Relaxed point defects in Tl4RhRu3O14 (R-3m)

Each is one defect in a periodic cell, named by the atoms that it adds and removes. Nearby atoms may have rearranged, and its site needn't be the most stable one. Unless it was free, the lattice is the bulk crystal's, which may come from another functional.

One O vacancy (O55Rh4Ru12Tl16, net moment 9.2 μB), relaxed in r2SCAN:
87
Lattice="-0.0067 -8.3509 -5.8783 3.6026 -2.08 11.7497 -14.4407 -8.3723 -23.4994" pbc="T T T"
O -12.243 -15.429 -24.591
O -12.274 -13.751 -22.483
O -12.984 -11.699 -20.973
Ru -12.635 -13.585 -20.585
O -12.193 -15.413 -20.261
O -10.829 -12.958 -20.169
O -12.997 -9.206 -20.18
O -10.858 -17.061 -18.639
O -8.745 -13.387 -18.637
O -10.809 -10.469 -18.432
Tl -10.853 -12.549 -17.664
Rh -7.259 -12.519 -17.627
O -10.865 -14.626 -16.819
O -8.747 -11.659 -16.623
O -10.754 -7.97 -16.603
O -8.716 -15.862 -15.113
O -10.84 -12.124 -15.054
O -9.392 -9.615 -15.054
Tl -10.834 -14.601 -14.684
Ru -7.247 -14.621 -14.706
Ru -9.036 -11.493 -14.688
Ru -10.824 -8.36 -14.704
Tl -7.243 -8.382 -14.684
O -8.671 -13.366 -14.286
O -7.231 -10.872 -14.286
O -9.357 -7.116 -14.267
O -7.24 -14.959 -12.761
O -9.341 -11.317 -12.759
O -5.135 -11.315 -12.761
O -7.209 -8.363 -12.565
Tl -9.04 -13.581 -11.763
Tl -7.229 -10.444 -11.763
Tl -9.035 -7.34 -11.762
O -7.209 -12.547 -10.969
O -9.322 -9.594 -10.766
O -5.097 -9.639 -10.733
O -7.262 -5.866 -10.716
O -5.075 -13.78 -9.219
O -7.229 -10.05 -9.223
O -5.92 -7.601 -9.164
Tl -7.221 -12.54 -8.82
Ru -9.027 -9.406 -8.818
Ru -5.421 -9.41 -8.835
O -3.617 -8.878 -8.511
O -5.814 -4.998 -8.451
O -5.061 -11.287 -8.419
O -3.647 -12.878 -6.887
O -5.7 -9.227 -6.886
O -1.522 -9.21 -6.889
O -3.614 -6.268 -6.681
Tl -5.427 -11.471 -5.914
Rh -7.195 -8.347 -5.883
Tl -3.592 -8.322 -5.86
Tl -1.824 -5.26 -5.86
Tl -5.401 -5.237 -5.905
Rh -3.604 -2.128 -5.883
O -3.634 -10.422 -5.07
O -5.715 -7.492 -4.871
O -1.508 -7.484 -4.885
O -3.605 -3.837 -4.871
O -1.489 -11.665 -3.363
O -3.617 -7.909 -3.351
O -2.194 -5.446 -3.351
Ru -1.83 -13.558 -2.956
Ru -5.421 -7.314 -2.938
Ru -1.814 -7.307 -2.932
Ru -3.612 -4.18 -2.938
O -1.383 -9.15 -2.582
O -0.002 -6.76 -2.582
O -2.148 -2.95 -2.517
O -0.025 -10.907 -1.092
O -2.211 -7.078 -1.07
O 0.005 -4.188 -0.815
Tl 1.733 -9.355 0.008
Tl -1.724 -9.345 0.018
Tl -0.004 -6.366 0.018
Tl -1.794 -3.117 -0.013
O -2.184 -5.39 1.033
O 0.015 -1.742 0.984
O 2.22 -9.636 2.538
O -0.01 -5.685 2.586
Tl -0.019 -8.344 2.729
Ru -0.001 -2.092 2.932
O 1.508 -5.063 4.864
O 1.495 -3.394 6.896
Ru 1.798 -3.138 8.796
Rh 3.601 -2.079 11.743
